Relaxed point defects in La4Ge3 (I-43d)

Each is one defect in a periodic cell, named by the atoms that it adds and removes. Nearby atoms may have rearranged, and its site needn't be the most stable one. Unless it was free, the lattice is the bulk crystal's, which may come from another functional.

One La vacancy (Ge24La31), relaxed in r2SCAN+rVV10:
55
Lattice="9.3462 9.3462 0 0 -9.3462 9.3462 9.3462 0 -9.3462" pbc="T T T"
La 15.728 7.629 -7.644
Ge 15.187 4.683 -6.991
La 12.296 2.95 -6.396
La 9.951 -0.474 -5.65
Ge 9.314 2.474 -5.71
La 18.095 5.342 -5.282
Ge 7.037 -1.144 -4.693
Ge 11.701 5.841 -4.663
La 13.399 -0.623 -3.965
La 14.644 5.298 -4.048
La 13.41 8.748 -4.004
Ge 14.029 2.355 -3.505
La 7.625 1.738 -2.974
La 16.976 1.703 -2.965
La 11.061 2.955 -2.975
Ge 10.48 -0.015 -2.424
Ge 8.202 -4.693 -2.309
Ge 8.185 4.714 -2.322
La 11.084 -2.974 -1.722
La 7.623 -1.723 -1.723
La 11.049 6.381 -1.717
Ge 14.06 -2.322 -1.162
Ge 4.653 -2.309 -1.144
La 13.366 0.623 -0.607
La 5.382 4.053 -0.623
La 14.688 4.064 -0.598
La 3.696 0.605 -0.474
Ge 11.821 -5.71 -0.033
Ge 6.922 1.134 -0.015
Ge 16.279 1.166 -0.001
Ge 11.699 3.486 -0.01
La 8.872 -5.65 0.605
La 9.911 0.565 0.565
La 8.739 4.02 0.623
Ge 9.332 -2.424 1.134
Ge 9.345 6.932 1.166
La 2.969 -2.967 1.732
La 12.301 -2.975 1.715
La 6.372 -1.722 1.738
Ge 5.821 -4.68 2.36
Ge 12.832 -0.01 2.353
Ge 3.636 -0.033 2.474
La 12.295 2.949 2.949
La 6.379 -7.614 2.969
La 6.371 1.715 2.955
Ge 9.336 2.353 3.486
La 9.969 -0.607 4.02
La 8.723 -3.965 4.053
Ge 2.36 -3.525 4.667
Ge 7.024 -1.162 4.714
La 5.325 -4.021 5.325
Ge 4.667 -6.986 5.821
La 1.732 -6.377 6.379
Ge 10.512 -0.001 6.932
La 7.766 -1.58 7.766

One Ge vacancy (Ge23La32), relaxed in r2SCAN+rVV10:
55
Lattice="9.3462 9.3462 0 0 -9.3462 9.3462 9.3462 0 -9.3462" pbc="T T T"
La 9.893 0.671 -8.76
La 15.75 7.642 -7.64
Ge 15.203 4.692 -6.991
La 12.35 3.003 -6.362
Ge 9.4 2.294 -5.857
La 9.893 -0.671 -5.259
La 18.088 5.305 -5.297
Ge 6.989 -1.168 -4.663
Ge 11.686 5.802 -4.685
La 13.377 8.735 -4.055
La 13.352 -0.648 -4.007
La 14.647 5.311 -4.033
Ge 13.995 2.315 -3.566
La 16.96 1.712 -2.969
La 11.048 2.942 -2.955
La 7.621 1.707 -2.92
Ge 8.178 -4.673 -2.337
Ge 10.499 -0.019 -2.317
Ge 8.178 4.673 -2.337
La 11.055 -2.977 -1.699
La 7.614 -1.712 -1.705
La 11.048 6.405 -1.718
Ge 14.016 -2.325 -1.208
Ge 4.649 -2.315 -1.107
La 4.006 0.648 -0.667
La 13.377 0.611 -0.618
La 14.647 4.035 -0.64
La 5.308 4.054 -0.605
Ge 11.707 -5.903 0.021
Ge 6.956 1.153 0.043
Ge 16.335 1.168 -0.011
Ge 11.686 3.544 0.012
La 8.742 -5.305 0.624
La 9.952 0.63 0.632
La 8.734 4.089 0.63
Ge 9.367 -2.347 1.169
Ge 9.4 7.052 1.184
La 3.004 -3.003 1.688
La 12.325 -2.955 1.726
La 6.463 -1.751 1.665
Ge 5.857 -4.692 2.318
Ge 12.851 0 2.337
La 12.325 2.955 2.947
La 6.404 -7.642 2.967
La 6.463 1.751 3.008
Ge 9.367 2.347 3.504
La 8.734 -4.089 4.044
La 9.952 -0.63 4.041
Ge 6.956 -1.153 4.63
Ge 2.361 -3.443 4.652
La 5.308 -4.054 5.278
Ge 4.67 -7.022 5.881
La 1.709 -6.369 6.372
Ge 10.499 0.019 6.99
La 7.621 -1.707 7.594
